Relaxed structures: Fm-3m TaC(100) on P-62m Pd2Si(10-10)

9 cells of TaC(100) on 4 of Pd2Si(10-10), with [01-3] along [0001]; the film is strained by +3.7% and −2.5% in the plane and +0.0% along its normal. The learned potential PET-MAD placed the film on the substrate, for up to three pairs of terminations. DFT then relaxed up to 6 Å on each side of the interface, with the rest of the substrate held and the rest of the film rigid, and the same atoms of each slab alone.

The interface (54 C, 72 Pd, 36 Si and 54 Ta atoms), relaxed in r2SCAN+rVV10:
216
Lattice="-6.9835 0 0 -3.4917 -12.9312 0 0 0 43.2" pbc="T T F"
Pd -6.987 -8.151 7.393
Pd -3.495 -8.151 7.393
Pd -6.987 -1.686 7.393
Pd -3.495 -1.686 7.393
Si -8.73 -9.762 7.653
Si -5.239 -9.762 7.653
Si -5.239 -3.296 7.653
Si -1.747 -3.296 7.653
Pd -8.732 -12.163 7.868
Pd -5.24 -12.163 7.868
Pd -5.24 -5.698 7.868
Pd -1.748 -5.698 7.868
Si -6.986 -6.476 9.335
Si -3.494 -6.476 9.335
Si -3.494 -0.01 9.335
Si -0.002 -0.01 9.335
Pd -6.985 -10.438 9.356
Pd -3.493 -10.438 9.356
Pd -6.985 -3.973 9.356
Pd -3.493 -3.973 9.356
Pd -8.732 -8.16 9.523
Pd -5.24 -8.16 9.523
Pd -5.24 -1.694 9.523
Pd -1.748 -1.694 9.523
Pd -8.731 -12.073 10.87
Pd -5.239 -12.073 10.87
Pd -5.239 -5.607 10.87
Pd -1.748 -5.607 10.87
Si -8.722 -9.723 11.294
Si -5.23 -9.723 11.294
Si -5.23 -3.257 11.294
Si -1.739 -3.257 11.294
Pd -6.984 -7.684 11.662
Pd -3.492 -7.684 11.662
Pd -6.984 -1.218 11.662
Pd -3.492 -1.218 11.662
Pd -6.983 -10.97 12.786
Pd -3.492 -10.97 12.786
Pd -6.983 -4.505 12.786
Pd -3.492 -4.505 12.786
Si -5.238 -6.466 13.123
Si -1.746 -6.466 13.123
Si -5.238 0 13.123
Si -1.746 0 13.123
Pd -8.729 -8.842 13.506
Pd -5.238 -8.842 13.506
Pd -5.238 -2.377 13.506
Pd -1.746 -2.377 13.506
Pd -8.729 -11.411 14.989
Pd -5.238 -11.411 14.989
Si -6.983 -9.698 14.989
Si -3.492 -9.698 14.989
Pd -6.983 -7.154 14.989
Pd -3.492 -7.154 14.989
Pd -5.238 -4.945 14.989
Pd -1.746 -4.945 14.989
Si -6.983 -3.233 14.989
Si -3.492 -3.233 14.989
Pd -6.983 -0.689 14.989
Pd -3.492 -0.689 14.989
Pd -8.729 -8.842 16.472
Pd -5.238 -8.842 16.472
Pd -5.238 -2.377 16.472
Pd -1.746 -2.377 16.472
Si -5.238 -6.466 16.855
Si -1.746 -6.466 16.855
Si -5.238 0 16.855
Si -1.746 0 16.855
Pd -6.983 -10.97 17.192
Pd -3.492 -10.97 17.192
Pd -6.983 -4.505 17.192
Pd -3.492 -4.505 17.192
Pd -3.48 -7.652 18.339
Pd -7.011 -7.62 18.307
Pd -7.007 -1.203 18.327
Pd -3.452 -1.226 18.361
Si -8.75 -9.691 18.68
Si -5.239 -9.705 18.664
Si -5.198 -3.254 18.668
Si -1.735 -3.226 18.711
Pd -8.749 -12.063 19.098
Pd -5.223 -12.052 19.128
Pd -5.265 -5.573 19.141
Pd -1.758 -5.576 19.145
Pd -5.274 -8.128 20.425
Pd -5.252 -1.702 20.441
Pd -7 -10.419 20.479
Pd -8.714 -8.18 20.529
Si -3.506 -12.873 20.588
Si -3.484 -6.468 20.616
Pd -3.497 -3.943 20.607
Pd -1.68 -1.725 20.575
Si -3.452 -0.07 20.583
Pd -3.509 -10.443 20.714
Si -7.036 -6.432 20.654
Pd -7.078 -4.009 20.777
Pd -8.594 -12.108 22.064
Si -5.381 -9.742 22.139
Pd -5.183 -5.68 22.184
Si -5.297 -3.292 22.208
Pd -5.449 -12.102 22.341
Pd -1.925 -5.611 22.413
Si -8.548 -9.771 22.485
Pd -3.544 -8.192 22.572
Pd -6.864 -1.224 22.625
Pd -6.933 -7.875 22.66
Si -1.372 -3.209 22.714
Pd -3.459 -1.782 22.656
C -8.272 -10.431 24.514
C -5.169 -4.731 24.55
C -5.547 -11.911 24.648
C -2.428 -6.134 24.643
C -0.917 -3.296 24.643
C -6.32 -0.41 24.649
C -4.008 -9.012 24.654
C -6.707 -7.575 24.749
Ta -7.674 -12.582 24.786
Ta -3.436 -11.223 24.794
Ta -6.11 -9.764 24.789
Ta -8.839 -8.268 24.799
Ta -4.581 -6.843 24.81
Ta -7.254 -5.438 24.787
Ta -3.094 -4.056 24.777
Ta -5.665 -2.524 24.802
C -3.613 -1.8 24.759
Ta -1.52 -1.085 24.819
C -7.69 -12.595 26.894
C -3.412 -11.185 26.882
Ta -8.278 -10.423 26.91
C -6.138 -9.736 26.919
Ta -4.001 -9.038 26.933
C -8.843 -8.29 26.922
C -4.581 -6.86 26.914
Ta -2.467 -6.155 26.947
C -7.303 -5.432 26.894
Ta -5.16 -4.671 26.929
C -3.008 -3.994 26.896
Ta -0.882 -3.266 26.888
C -5.76 -2.55 26.935
C -1.481 -1.115 26.923
Ta -6.321 -0.41 26.936
Ta -5.551 -11.876 26.953
Ta -6.687 -7.592 26.952
Ta -3.631 -1.852 26.964
Ta -7.678 -12.611 29.117
Ta -3.424 -11.173 29.098
C -8.262 -10.454 29.136
Ta -6.122 -9.732 29.123
C -3.997 -9.019 29.149
Ta -8.865 -8.301 29.124
Ta -4.579 -6.87 29.118
C -2.442 -6.14 29.148
Ta -7.285 -5.419 29.118
C -5.167 -4.71 29.148
Ta -3.045 -3.995 29.114
C -0.897 -3.273 29.139
Ta -5.736 -2.547 29.13
Ta -1.489 -1.118 29.122
C -6.329 -0.395 29.146
C -5.556 -11.892 29.157
C -6.72 -7.579 29.155
C -3.605 -1.832 29.159
C -7.686 -12.609 31.359
Ta -5.552 -11.891 31.359
C -3.418 -11.172 31.359
Ta -8.268 -10.454 31.359
C -6.134 -9.736 31.359
Ta -4 -9.017 31.359
C -8.85 -8.299 31.359
Ta -6.716 -7.58 31.359
C -4.582 -6.862 31.359
Ta -2.448 -6.144 31.359
C -7.298 -5.425 31.359
Ta -5.164 -4.707 31.359
C -3.03 -3.988 31.359
Ta -0.896 -3.27 31.359
C -5.746 -2.552 31.359
Ta -3.612 -1.833 31.359
C -1.478 -1.115 31.359
Ta -6.328 -0.396 31.359
Ta -7.685 -12.61 33.528
Ta -3.418 -11.173 33.528
Ta -6.133 -9.737 33.528
Ta -8.849 -8.3 33.528
Ta -4.582 -6.863 33.528
Ta -7.297 -5.426 33.528
Ta -3.03 -3.989 33.528
Ta -5.745 -2.553 33.528
Ta -1.478 -1.116 33.528
C -5.552 -11.893 33.603
C -8.267 -10.456 33.603
C -4 -9.019 33.603
C -6.716 -7.583 33.603
C -2.448 -6.146 33.603
C -5.164 -4.709 33.603
C -0.896 -3.272 33.603
C -3.612 -1.835 33.603
C -6.328 -0.399 33.603
Ta -5.55 -11.891 35.659
Ta -8.266 -10.454 35.659
Ta -3.998 -9.017 35.659
Ta -6.714 -7.581 35.659
Ta -2.446 -6.144 35.659
Ta -5.162 -4.707 35.659
Ta -0.894 -3.27 35.659
Ta -3.61 -1.833 35.659
Ta -6.326 -0.397 35.659
C -7.684 -12.611 35.873
C -3.417 -11.175 35.873
C -6.133 -9.738 35.873
C -8.848 -8.301 35.873
C -4.581 -6.864 35.873
C -7.297 -5.427 35.873
C -3.029 -3.991 35.873
C -5.745 -2.554 35.873
C -1.477 -1.117 35.873

The strained slab of Fm-3m TaC(100) alone (54 C and 54 Ta atoms), relaxed in r2SCAN+rVV10:
108
Lattice="-6.9835 0 0 -3.4917 -12.9312 0 0 0 25.6" pbc="T T F"
C -5.58 -11.875 7.182
C -8.296 -10.438 7.182
C -4.028 -9.001 7.182
C -6.744 -7.564 7.182
C -2.476 -6.128 7.182
C -5.192 -4.691 7.182
C -0.924 -3.254 7.182
C -3.64 -1.817 7.182
C -6.356 -0.38 7.182
Ta -7.713 -12.593 7.379
Ta -3.446 -11.156 7.379
Ta -6.162 -9.719 7.379
Ta -8.877 -8.283 7.379
Ta -4.61 -6.846 7.379
Ta -7.325 -5.409 7.379
Ta -3.058 -3.972 7.379
Ta -5.774 -2.535 7.379
Ta -1.506 -1.099 7.379
C -7.714 -12.593 9.444
C -3.446 -11.156 9.444
C -6.162 -9.72 9.444
C -8.877 -8.283 9.444
C -4.61 -6.846 9.444
C -7.326 -5.409 9.444
C -3.058 -3.972 9.444
C -5.774 -2.536 9.444
C -1.506 -1.099 9.444
Ta -5.58 -11.875 9.498
Ta -8.296 -10.438 9.498
Ta -4.028 -9.001 9.498
Ta -6.744 -7.564 9.498
Ta -2.476 -6.128 9.498
Ta -5.192 -4.691 9.498
Ta -0.924 -3.254 9.498
Ta -3.64 -1.817 9.498
Ta -6.356 -0.38 9.498
Ta -7.713 -12.591 11.654
C -5.579 -11.873 11.704
Ta -3.445 -11.154 11.654
C -8.295 -10.436 11.704
Ta -6.161 -9.718 11.654
C -4.027 -8.999 11.704
Ta -8.877 -8.281 11.654
C -6.743 -7.562 11.704
Ta -4.609 -6.844 11.654
C -2.475 -6.126 11.704
Ta -7.325 -5.407 11.654
C -5.191 -4.689 11.704
Ta -3.057 -3.97 11.654
C -0.924 -3.252 11.704
Ta -5.773 -2.534 11.654
C -3.639 -1.815 11.704
Ta -1.506 -1.097 11.654
C -6.355 -0.378 11.704
C -7.713 -12.593 13.907
Ta -5.58 -11.875 13.907
C -3.446 -11.156 13.907
Ta -8.296 -10.438 13.907
C -6.162 -9.719 13.907
Ta -4.028 -9.001 13.907
C -8.877 -8.283 13.907
Ta -6.744 -7.564 13.907
C -4.61 -6.846 13.907
Ta -2.476 -6.128 13.907
C -7.326 -5.409 13.907
Ta -5.192 -4.691 13.907
C -3.058 -3.972 13.907
Ta -0.924 -3.254 13.907
C -5.774 -2.535 13.907
Ta -3.64 -1.817 13.907
C -1.506 -1.099 13.907
Ta -6.356 -0.38 13.907
Ta -7.713 -12.594 16.076
Ta -3.446 -11.157 16.076
Ta -6.161 -9.72 16.076
Ta -8.877 -8.284 16.076
Ta -4.609 -6.847 16.076
Ta -7.325 -5.41 16.076
Ta -3.058 -3.973 16.076
Ta -5.773 -2.537 16.076
Ta -1.506 -1.1 16.076
C -5.58 -11.877 16.151
C -8.295 -10.44 16.151
C -4.028 -9.003 16.151
C -6.744 -7.566 16.151
C -2.476 -6.13 16.151
C -5.192 -4.693 16.151
C -0.924 -3.256 16.151
C -3.64 -1.819 16.151
C -6.356 -0.383 16.151
Ta -5.578 -11.875 18.207
Ta -8.294 -10.438 18.207
Ta -4.026 -9.001 18.207
Ta -6.742 -7.564 18.207
Ta -2.474 -6.128 18.207
Ta -5.19 -4.691 18.207
Ta -0.922 -3.254 18.207
Ta -3.638 -1.817 18.207
Ta -6.354 -0.38 18.207
C -7.712 -12.595 18.421
C -3.445 -11.159 18.421
C -6.161 -9.722 18.421
C -8.876 -8.285 18.421
C -4.609 -6.848 18.421
C -7.325 -5.411 18.421
C -3.057 -3.975 18.421
C -5.773 -2.538 18.421
C -1.505 -1.101 18.421

The interface (54 C, 72 Pd, 36 Si and 54 Ta atoms), relaxed in r2SCAN+rVV10:
216
Lattice="-6.9835 0 0 -3.4917 -12.9312 0 0 0 43.2" pbc="T T F"
Pd -8.734 -8.858 7.316
Pd -5.242 -8.858 7.316
Pd -5.242 -2.393 7.316
Pd -1.75 -2.393 7.316
Si -8.729 -6.483 7.736
Si -5.237 -6.483 7.736
Si -5.237 -0.017 7.736
Si -1.745 -0.017 7.736
Pd -6.984 -11.137 7.985
Pd -3.492 -11.137 7.985
Pd -6.984 -4.671 7.985
Pd -3.492 -4.671 7.985
Pd -6.984 -7.653 9.151
Pd -3.493 -7.653 9.151
Pd -6.984 -1.187 9.151
Pd -3.493 -1.187 9.151
Si -8.723 -9.686 9.453
Si -5.232 -9.686 9.453
Si -5.232 -3.221 9.453
Si -1.74 -3.221 9.453
Pd -8.73 -12.031 9.97
Pd -5.239 -12.031 9.97
Pd -5.239 -5.565 9.97
Pd -1.747 -5.565 9.97
Pd -8.729 -8.18 11.339
Pd -5.237 -8.18 11.339
Pd -5.237 -1.714 11.339
Pd -1.746 -1.714 11.339
Pd -6.984 -10.35 11.422
Pd -3.492 -10.35 11.422
Si -6.984 -6.472 11.398
Si -3.492 -6.472 11.398
Pd -6.984 -3.885 11.422
Pd -3.492 -3.885 11.422
Si -6.984 -0.007 11.398
Si -3.492 -0.007 11.398
Pd -8.729 -12.075 12.847
Pd -5.238 -12.075 12.847
Pd -5.238 -5.609 12.847
Pd -1.746 -5.609 12.847
Si -8.729 -9.698 13.23
Si -5.238 -9.698 13.23
Si -5.238 -3.233 13.23
Si -1.746 -3.233 13.23
Pd -6.983 -7.737 13.567
Pd -3.492 -7.737 13.567
Pd -6.983 -1.272 13.567
Pd -3.492 -1.272 13.567
Pd -6.983 -10.97 14.76
Pd -3.492 -10.97 14.76
Pd -6.983 -4.505 14.76
Pd -3.492 -4.505 14.76
Si -5.238 -6.466 15.097
Si -1.746 -6.466 15.097
Si -5.238 0 15.097
Si -1.746 0 15.097
Pd -8.729 -8.842 15.48
Pd -5.238 -8.842 15.48
Pd -5.238 -2.377 15.48
Pd -1.746 -2.377 15.48
Pd -8.729 -11.411 16.963
Pd -5.238 -11.411 16.963
Si -6.983 -9.698 16.963
Si -3.492 -9.698 16.963
Pd -6.983 -7.154 16.963
Pd -3.492 -7.154 16.963
Pd -5.238 -4.945 16.963
Pd -1.746 -4.945 16.963
Si -6.983 -3.233 16.963
Si -3.492 -3.233 16.963
Pd -6.983 -0.689 16.963
Pd -3.492 -0.689 16.963
Pd -8.732 -8.838 18.443
Pd -5.245 -8.849 18.453
Pd -5.221 -2.37 18.45
Pd -1.753 -2.406 18.457
Si -8.724 -12.922 18.839
Si -8.711 -6.459 18.81
Si -5.269 -6.455 18.846
Si -1.753 -0.024 18.787
Pd -7.009 -10.994 19.142
Pd -3.467 -11.012 19.137
Pd -6.947 -4.51 19.116
Pd -3.511 -4.58 19.183
Pd -3.513 -7.636 20.315
Pd -6.992 -1.178 20.321
Pd -6.998 -7.719 20.37
Pd -3.474 -1.3 20.369
Si -8.59 -9.677 20.669
Si -5.433 -9.605 20.713
Si -5.311 -3.179 20.691
Si -1.547 -3.137 20.741
Pd -5.265 -12.065 21.023
Pd -8.737 -12.02 21.148
Pd -1.598 -5.534 21.07
Pd -5.367 -5.591 21.159
Pd -3.591 -10.177 22.057
Pd -3.459 -3.767 22.145
Si -3.44 -6.285 22.327
Si -3.509 -0.012 22.415
Pd -8.748 -8.182 22.546
Pd -5.304 -1.566 22.549
Pd -6.855 -10.456 22.619
Pd -6.912 -3.846 22.593
Si -3.572 -12.569 22.696
Pd -5.298 -7.977 22.674
Pd -1.658 -1.591 22.673
Si -7.21 -6.351 22.831
C -3.831 -12.07 24.623
C -9.282 -9.162 24.702
C -7.705 -6.284 24.747
C -3.452 -4.856 24.668
C -4.598 -0.565 24.669
C -6.557 -10.596 24.787
C -5.01 -7.769 24.822
C -6.194 -3.449 24.762
C -1.909 -2.002 24.8
Ta -5.98 -12.746 24.881
Ta -8.686 -11.271 24.873
Ta -4.428 -9.889 24.861
Ta -7.141 -8.481 24.894
Ta -2.939 -7.057 24.898
Ta -5.522 -5.525 24.865
Ta -1.401 -4.161 24.904
Ta -4.03 -2.74 24.877
Ta -6.765 -1.347 24.894
C -5.975 -12.777 27.004
Ta -3.827 -12.076 26.983
C -8.69 -11.331 26.977
Ta -6.558 -10.622 27.038
C -4.428 -9.907 26.977
Ta -9.287 -9.187 27.026
C -7.145 -8.462 27.002
Ta -4.997 -7.735 27.043
C -2.869 -7.032 27.025
Ta -7.742 -6.309 26.99
C -5.614 -5.595 26.989
Ta -3.47 -4.901 27.02
C -1.315 -4.149 27.002
Ta -6.14 -3.429 27.037
C -4.042 -2.712 26.99
Ta -1.939 -2.003 27.037
C -6.76 -1.29 27.007
Ta -4.615 -0.539 26.993
Ta -5.982 -12.774 29.206
C -3.849 -12.061 29.223
Ta -8.7 -11.343 29.184
C -6.559 -10.62 29.241
Ta -4.427 -9.9 29.199
C -9.276 -9.183 29.233
Ta -7.136 -8.468 29.21
C -5.018 -7.747 29.245
Ta -2.884 -7.033 29.215
C -7.724 -6.308 29.231
Ta -5.58 -5.579 29.204
C -3.455 -4.872 29.239
Ta -1.339 -4.158 29.201
C -6.179 -3.439 29.238
Ta -4.035 -2.712 29.197
C -1.901 -1.996 29.24
Ta -6.747 -1.285 29.204
C -4.622 -0.561 29.224
C -5.98 -12.777 31.445
Ta -3.846 -12.058 31.445
C -8.696 -11.34 31.445
Ta -6.562 -10.621 31.445
C -4.428 -9.903 31.445
Ta -9.278 -9.185 31.445
C -7.144 -8.466 31.445
Ta -5.01 -7.748 31.445
C -2.876 -7.029 31.445
Ta -7.726 -6.311 31.445
C -5.592 -5.593 31.445
Ta -3.458 -4.874 31.445
C -1.324 -4.156 31.445
Ta -6.174 -3.437 31.445
C -4.04 -2.719 31.445
Ta -1.906 -2.001 31.445
C -6.756 -1.282 31.445
Ta -4.622 -0.564 31.445
Ta -5.98 -12.778 33.614
Ta -8.695 -11.341 33.614
Ta -4.428 -9.904 33.614
Ta -7.144 -8.467 33.614
Ta -2.876 -7.03 33.614
Ta -5.592 -5.594 33.614
Ta -1.324 -4.157 33.614
Ta -4.04 -2.72 33.614
Ta -6.755 -1.283 33.614
C -3.846 -12.06 33.69
C -6.562 -10.624 33.69
C -9.277 -9.187 33.69
C -5.01 -7.75 33.69
C -7.726 -6.313 33.69
C -3.458 -4.877 33.69
C -6.174 -3.44 33.69
C -1.906 -2.003 33.69
C -4.622 -0.566 33.69
Ta -3.844 -12.059 35.745
Ta -6.56 -10.622 35.745
Ta -9.276 -9.185 35.745
Ta -5.008 -7.748 35.745
Ta -7.724 -6.311 35.745
Ta -3.456 -4.874 35.745
Ta -6.172 -3.438 35.745
Ta -1.905 -2.001 35.745
Ta -4.62 -0.564 35.745
C -5.979 -12.779 35.959
C -8.694 -11.342 35.959
C -4.427 -9.905 35.959
C -7.143 -8.469 35.959
C -2.875 -7.032 35.959
C -5.591 -5.595 35.959
C -1.323 -4.158 35.959
C -4.039 -2.721 35.959
C -6.755 -1.285 35.959
